Relaxed structures: Mo0.25W0.75S2 on MoS2

In the stack, the two sheets are strained by up to about 3% to share a cell.

The stack (Mo16S50W9), relaxed in r2SCAN+rVV10:
75
Lattice="11.2227 0 0 -5.6113 9.7191 0 0 0 23.6437" pbc="T T F"
S 6.475 0.249 6.98
S 3.453 0.997 6.979
S 0.431 1.744 6.979
S 8.632 2.492 6.98
S 5.611 3.24 6.979
S 2.59 3.987 6.98
S -0.431 4.736 6.979
S 7.769 5.483 6.979
S 4.748 6.23 6.979
S 1.726 6.978 6.979
S -1.295 7.725 6.979
S -4.317 8.474 6.978
S 3.885 9.22 6.979
Mo -0.001 0 8.554
Mo 8.201 0.747 8.556
Mo 5.18 1.496 8.557
Mo 2.157 2.243 8.556
Mo -0.864 2.991 8.556
Mo 7.338 3.738 8.557
Mo 4.317 4.485 8.557
Mo 1.295 5.233 8.556
Mo -1.726 5.982 8.556
Mo 6.475 6.728 8.554
Mo 3.453 7.475 8.555
Mo 0.432 8.224 8.556
Mo -2.589 8.972 8.555
S 6.474 0.248 10.135
S 3.451 0.999 10.132
S 0.428 1.744 10.13
S 8.632 2.491 10.134
S 5.612 3.24 10.136
S 2.589 3.987 10.135
S -0.432 4.736 10.135
S 7.773 5.484 10.132
S 4.75 6.228 10.13
S 1.727 6.975 10.134
S -1.294 7.728 10.132
S -4.316 8.474 10.125
S 3.884 9.218 10.128
S 4.053 0.168 13.544
S 9.658 0.173 13.544
S 1.251 1.794 13.543
S 6.859 1.787 13.539
S -1.56 3.41 13.543
S 4.047 3.409 13.539
S 1.248 5.026 13.539
S 6.856 5.031 13.542
S -1.566 6.646 13.541
S 4.048 6.651 13.546
S -4.364 8.264 13.547
S 1.246 8.275 13.54
Mo 0.31 0.17 15.084
W 5.93 0.17 15.082
W 3.113 1.796 15.082
W 8.723 1.784 15.082
W 0.319 3.41 15.082
Mo 5.921 3.409 15.083
W -2.5 5.036 15.082
W 3.111 5.023 15.082
Mo 0.31 6.649 15.082
W 5.929 6.649 15.083
W -2.499 8.262 15.083
W 3.111 8.277 15.082
S 4.051 0.17 16.62
S 9.658 0.17 16.624
S 1.248 1.794 16.623
S 6.859 1.786 16.623
S -1.56 3.41 16.62
S 4.046 3.41 16.623
S 1.248 5.026 16.623
S 6.859 5.034 16.623
S -1.565 6.649 16.623
S 4.051 6.649 16.62
S -4.364 8.265 16.624
S 1.248 8.273 16.623
